Relaxed surfaces of In3Rh3Bi4 (Im-3m)

Miller indices refer to the conventional cell with roughly a = 9.7 Å. A slab's termination, or an adsorbate's site, needn't be the most stable one. Unless it was free, the lattice is the bulk crystal's, which may come from another functional.

A (111) slab (32 Bi, 24 In and 24 Rh atoms), relaxed in r2SCAN:
80
Lattice="13.7756 0 0 6.8878 11.93 0 0 0 25.5755" pbc="T T F"
Bi 0 0 7.474
Bi 13.776 5.983 7.621
Bi 12.069 8.938 7.621
Bi 15.482 8.938 7.621
Rh 2.419 1.397 8.409
Rh 11.356 1.397 8.409
Rh 6.888 9.136 8.409
In 5.091 0.736 8.762
In 8.685 0.736 8.762
In 3.182 4.041 8.762
In 10.593 4.041 8.762
In 4.979 7.154 8.762
In 8.796 7.154 8.762
Bi 13.776 2.91 8.891
Bi 9.408 10.475 8.891
Bi 18.143 10.475 8.891
Rh 11.479 6.628 9.33
Rh 16.072 6.628 9.33
Rh 13.776 10.605 9.33
Bi 6.888 3.977 9.473
Bi 13.776 7.953 10.061
Rh 6.888 1.159 10.903
Rh 4.447 5.386 10.903
Rh 9.328 5.386 10.903
Bi 2.258 1.304 10.993
Bi 11.518 1.304 10.993
Bi 6.888 9.323 10.993
In 12.109 4.986 11.452
In 15.443 4.986 11.452
In 10.372 7.993 11.452
In 17.179 7.993 11.452
In 12.039 10.881 11.452
In 15.512 10.881 11.452
Bi 4.782 2.761 11.74
Bi 8.994 2.761 11.74
Bi 6.888 6.408 11.74
Rh 13.776 2.778 11.82
Rh 9.293 10.541 11.82
Rh 18.258 10.541 11.82
Bi 0 0 12.583
Bi 13.776 7.953 12.992
Bi 6.888 1.545 13.836
Bi 4.782 5.193 13.836
Bi 8.994 5.193 13.836
Rh 13.776 5.176 13.755
Rh 11.37 9.342 13.755
Rh 16.181 9.342 13.755
In 12.109 2.967 14.123
In 15.443 2.967 14.123
In 8.624 9.003 14.123
In 18.927 9.003 14.123
In 10.291 11.89 14.123
In 17.26 11.89 14.123
Bi 11.518 6.65 14.582
Bi 16.033 6.65 14.582
Bi 13.776 10.56 14.582
Rh 4.447 2.568 14.672
Rh 9.328 2.568 14.672
Rh 6.888 6.795 14.672
Bi 0 0 15.514
Bi 6.888 3.977 16.102
Rh 2.296 1.326 16.246
Rh 11.479 1.326 16.246
Rh 6.888 9.278 16.246
Bi 13.776 5.043 16.684
Bi 11.255 9.408 16.684
Bi 16.296 9.408 16.684
In 4.979 0.8 16.814
In 8.796 0.8 16.814
In 3.182 3.912 16.814
In 10.593 3.912 16.814
In 5.091 7.218 16.814
In 8.685 7.218 16.814
Rh 11.356 6.557 17.166
Rh 16.195 6.557 17.166
Rh 13.776 10.747 17.166
Bi 13.776 1.97 17.955
Bi 8.594 10.945 17.955
Bi 18.957 10.945 17.955
Bi 13.776 7.953 18.101

A (111) slab with H added as an adsorbate (32 Bi, 1 H, 24 In and 24 Rh atoms), relaxed in r2SCAN with the first 40 atoms held:
81
Lattice="13.7756 0 0 6.8878 11.93 0 0 0 25.5755" pbc="T T F"
Bi 0 0 6.224
Bi 13.776 5.983 6.371
Bi 12.069 8.938 6.371
Bi 15.482 8.938 6.371
Rh 2.419 1.397 7.159
Rh 11.356 1.397 7.159
Rh 6.888 9.136 7.159
In 5.091 0.736 7.512
In 8.685 0.736 7.512
In 3.182 4.041 7.512
In 10.593 4.041 7.512
In 4.979 7.154 7.512
In 8.796 7.154 7.512
Bi 13.776 2.91 7.641
Bi 9.408 10.475 7.641
Bi 18.143 10.475 7.641
Rh 11.479 6.628 8.08
Rh 16.072 6.628 8.08
Rh 13.776 10.605 8.08
Bi 6.888 3.977 8.223
Bi 13.776 7.953 8.811
Rh 6.888 1.159 9.653
Bi 2.258 1.304 9.743
Bi 11.518 1.304 9.743
Rh 4.447 5.386 9.653
Rh 9.328 5.386 9.653
Bi 6.888 9.323 9.743
In 12.109 4.986 10.202
In 15.443 4.986 10.202
In 10.372 7.993 10.202
In 17.179 7.993 10.202
In 12.039 10.881 10.202
In 15.512 10.881 10.202
Bi 4.782 2.761 10.49
Bi 8.994 2.761 10.49
Bi 6.888 6.408 10.49
Rh 13.776 2.778 10.57
Rh 9.293 10.541 10.57
Rh 18.258 10.541 10.57
Bi 0 0 11.333
Bi 13.808 7.972 11.767
Rh 13.805 5.191 12.463
Bi 9.098 5.253 12.509
Rh 11.398 9.36 12.463
Rh 16.212 9.36 12.485
Bi 6.877 1.757 12.721
Bi 4.96 5.077 12.721
In 12.113 3.019 12.884
In 15.385 2.963 12.861
In 8.671 8.981 12.884
In 18.957 8.998 12.875
In 10.259 11.843 12.861
In 17.271 11.919 12.875
Bi 16.134 6.617 13.263
Bi 13.797 10.664 13.263
Rh 4.275 2.468 13.378
Bi 11.577 6.684 13.385
Rh 9.388 2.633 13.481
Rh 6.974 6.814 13.481
Bi 20.627 11.909 14.272
Rh 2.257 1.303 14.998
Rh 11.487 1.366 15.023
Rh 6.926 9.265 15.023
Bi 7.397 4.271 15.067
Bi 13.833 5.077 15.406
Bi 11.313 9.441 15.406
Bi 16.265 9.39 15.376
In 4.981 0.819 15.543
In 3.2 3.904 15.543
In 8.827 0.791 15.577
In 5.098 7.249 15.577
In 10.657 3.984 15.664
In 8.779 7.237 15.664
Rh 16.213 6.558 15.875
Rh 13.786 10.762 15.875
Rh 11.435 6.602 16.041
Bi 13.771 1.958 16.71
Bi 8.581 10.947 16.71
Bi 18.968 10.951 16.725
Bi 13.797 7.966 16.916
H 11.279 6.512 17.633

A (111) slab with H added as an adsorbate (32 Bi, 1 H, 24 In and 24 Rh atoms), relaxed in r2SCAN with the first 40 atoms held:
81
Lattice="13.7756 0 0 6.8878 11.93 0 0 0 25.5755" pbc="T T F"
Bi 0 0 6.224
Bi 13.776 5.983 6.371
Bi 12.069 8.938 6.371
Bi 15.482 8.938 6.371
Rh 2.419 1.397 7.159
Rh 11.356 1.397 7.159
Rh 6.888 9.136 7.159
In 5.091 0.736 7.512
In 8.685 0.736 7.512
In 3.182 4.041 7.512
In 10.593 4.041 7.512
In 4.979 7.154 7.512
In 8.796 7.154 7.512
Bi 13.776 2.91 7.641
Bi 9.408 10.475 7.641
Bi 18.143 10.475 7.641
Rh 11.479 6.628 8.08
Rh 16.072 6.628 8.08
Rh 13.776 10.605 8.08
Bi 6.888 3.977 8.223
Bi 13.776 7.953 8.811
Rh 6.888 1.159 9.653
Bi 2.258 1.304 9.743
Bi 11.518 1.304 9.743
Rh 4.447 5.386 9.653
Rh 9.328 5.386 9.653
Bi 6.888 9.323 9.743
In 12.109 4.986 10.202
In 15.443 4.986 10.202
In 10.372 7.993 10.202
In 17.179 7.993 10.202
In 12.039 10.881 10.202
In 15.512 10.881 10.202
Bi 4.782 2.761 10.49
Bi 8.994 2.761 10.49
Bi 6.888 6.408 10.49
Rh 13.776 2.778 10.57
Rh 9.293 10.541 10.57
Rh 18.258 10.541 10.57
Bi 0 0 11.333
Bi 13.811 7.933 11.754
Rh 13.786 5.172 12.501
Rh 11.384 9.334 12.496
Rh 16.19 9.335 12.501
Bi 6.877 1.56 12.584
Bi 4.846 5.155 12.632
Bi 8.975 5.194 12.584
In 15.447 2.952 12.845
In 18.942 9.007 12.845
In 12.102 2.977 12.869
In 8.642 9.011 12.872
In 10.293 11.87 12.872
In 17.249 11.891 12.869
Bi 11.52 6.64 13.311
Bi 16.086 6.619 13.337
Bi 13.785 10.564 13.311
Rh 4.412 2.536 13.46
Rh 9.317 2.574 13.466
Rh 6.897 6.841 13.46
Bi 13.75 0.015 14.264
Bi 7.009 3.907 14.896
Rh 2.278 1.278 15.012
Rh 11.467 1.333 14.998
Rh 6.92 9.319 15.012
Bi 13.776 5.036 15.423
Bi 11.278 9.395 15.443
Bi 16.302 9.411 15.423
In 4.999 0.776 15.566
In 8.794 0.788 15.578
In 3.057 3.769 15.598
In 10.602 3.92 15.578
In 8.715 7.213 15.566
In 5.153 7.398 15.598
Rh 11.385 6.555 15.904
Rh 13.791 10.722 15.904
Rh 16.347 6.469 15.973
H 3.961 5.666 16.316
Bi 13.756 1.942 16.742
Bi 8.601 10.941 16.708
Bi 18.972 10.976 16.742
Bi 13.812 7.932 16.833

A (111) slab (32 Bi, 24 In and 24 Rh atoms), relaxed in r2SCAN with the first 40 atoms held:
80
Lattice="13.7756 0 0 6.8878 11.93 0 0 0 25.5755" pbc="T T F"
Bi 0 0 6.224
Bi 13.776 5.983 6.371
Bi 12.069 8.938 6.371
Bi 15.482 8.938 6.371
Rh 2.419 1.397 7.159
Rh 11.356 1.397 7.159
Rh 6.888 9.136 7.159
In 5.091 0.736 7.512
In 8.685 0.736 7.512
In 3.182 4.041 7.512
In 10.593 4.041 7.512
In 4.979 7.154 7.512
In 8.796 7.154 7.512
Bi 13.776 2.91 7.641
Bi 9.408 10.475 7.641
Bi 18.143 10.475 7.641
Rh 11.479 6.628 8.08
Rh 16.072 6.628 8.08
Rh 13.776 10.605 8.08
Bi 6.888 3.977 8.223
Bi 13.776 7.953 8.811
Rh 6.888 1.159 9.653
Bi 2.258 1.304 9.743
Bi 11.518 1.304 9.743
Rh 4.447 5.386 9.653
Rh 9.328 5.386 9.653
Bi 6.888 9.323 9.743
In 12.109 4.986 10.202
In 15.443 4.986 10.202
In 10.372 7.993 10.202
In 17.179 7.993 10.202
In 12.039 10.881 10.202
In 15.512 10.881 10.202
Bi 4.782 2.761 10.49
Bi 8.994 2.761 10.49
Bi 6.888 6.408 10.49
Rh 13.776 2.778 10.57
Rh 9.293 10.541 10.57
Rh 18.258 10.541 10.57
Bi 0 0 11.333
Bi 13.827 7.983 11.764
Bi 9.071 5.237 12.529
Rh 13.788 5.2 12.486
Rh 11.398 9.341 12.486
Rh 16.211 9.359 12.493
Bi 6.873 1.749 12.709
Bi 4.951 5.078 12.709
In 12.119 3.002 12.875
In 15.385 2.969 12.862
In 8.659 8.995 12.875
In 18.96 8.998 12.864
In 10.263 11.839 12.862
In 17.272 11.92 12.864
Bi 16.14 6.615 13.259
Bi 13.799 10.67 13.259
Rh 4.278 2.47 13.375
Bi 11.571 6.681 13.355
Rh 9.388 2.626 13.469
Rh 6.968 6.817 13.469
Bi 20.644 11.919 14.267
Rh 2.269 1.31 14.999
Rh 11.498 1.352 15.012
Rh 6.919 9.281 15.012
Bi 7.408 4.277 15.087
Bi 13.836 5.079 15.422
Bi 11.316 9.443 15.422
Bi 16.295 9.408 15.383
In 4.994 0.825 15.535
In 3.212 3.912 15.535
In 8.838 0.8 15.572
In 10.657 3.966 15.613
In 8.763 7.246 15.613
In 5.112 7.254 15.572
Rh 11.466 6.62 15.938
Rh 16.24 6.562 15.868
Rh 13.803 10.783 15.868
Bi 13.777 1.955 16.712
Bi 8.581 10.953 16.712
Bi 18.974 10.955 16.725
Bi 13.842 7.992 16.852

A (111) slab with CO added as an adsorbate (32 Bi, 1 C, 24 In, 1 O and 24 Rh atoms), relaxed in r2SCAN with the first 40 atoms held:
82
Lattice="13.7756 0 0 6.8878 11.93 0 0 0 25.5755" pbc="T T F"
Bi 0 0 6.224
Bi 13.776 5.983 6.371
Bi 12.069 8.938 6.371
Bi 15.482 8.938 6.371
Rh 2.419 1.397 7.159
Rh 11.356 1.397 7.159
Rh 6.888 9.136 7.159
In 5.091 0.736 7.512
In 8.685 0.736 7.512
In 3.182 4.041 7.512
In 10.593 4.041 7.512
In 4.979 7.154 7.512
In 8.796 7.154 7.512
Bi 13.776 2.91 7.641
Bi 9.408 10.475 7.641
Bi 18.143 10.475 7.641
Rh 11.479 6.628 8.08
Rh 16.072 6.628 8.08
Rh 13.776 10.605 8.08
Bi 6.888 3.977 8.223
Bi 13.776 7.953 8.811
Rh 6.888 1.159 9.653
Bi 2.258 1.304 9.743
Bi 11.518 1.304 9.743
Rh 4.447 5.386 9.653
Rh 9.328 5.386 9.653
Bi 6.888 9.323 9.743
In 12.109 4.986 10.202
In 15.443 4.986 10.202
In 10.372 7.993 10.202
In 17.179 7.993 10.202
In 12.039 10.881 10.202
In 15.512 10.881 10.202
Bi 4.782 2.761 10.49
Bi 8.994 2.761 10.49
Bi 6.888 6.408 10.49
Rh 13.776 2.778 10.57
Rh 9.293 10.541 10.57
Rh 18.258 10.541 10.57
Bi 0 0 11.333
Bi 13.764 7.96 11.767
Rh 13.761 5.196 12.478
Bi 4.679 5.252 12.525
Rh 16.156 9.344 12.478
Rh 11.347 9.356 12.473
Bi 6.901 1.76 12.723
Bi 8.813 5.073 12.725
In 12.173 2.964 12.864
In 15.434 3.014 12.877
In 8.591 9 12.862
In 18.882 8.987 12.877
In 17.295 11.835 12.864
In 10.278 11.92 12.862
Bi 11.414 6.615 13.239
Bi 13.754 10.667 13.239
Rh 9.502 2.467 13.365
Rh 4.383 2.624 13.445
Rh 6.806 6.822 13.445
Bi 15.98 6.68 13.466
Bi 6.919 11.912 14.267
Rh 2.282 1.348 15.021
Rh 11.519 1.303 14.999
Rh 6.862 9.28 15.021
Bi 6.355 4.285 15.094
Bi 13.703 5.074 15.414
Bi 11.229 9.424 15.353
Bi 16.234 9.456 15.414
In 8.79 0.821 15.519
In 10.571 3.908 15.518
In 4.945 0.796 15.57
In 3.134 3.899 15.643
In 5.078 7.268 15.644
In 8.67 7.25 15.57
Rh 11.326 6.569 15.851
Rh 13.751 10.767 15.851
Rh 16.214 6.543 16.154
Bi 13.777 1.956 16.717
Bi 8.57 10.959 16.743
Bi 18.97 10.95 16.717
Bi 13.655 8.023 16.858
C 16.521 6.367 17.985
O 16.709 6.258 19.116
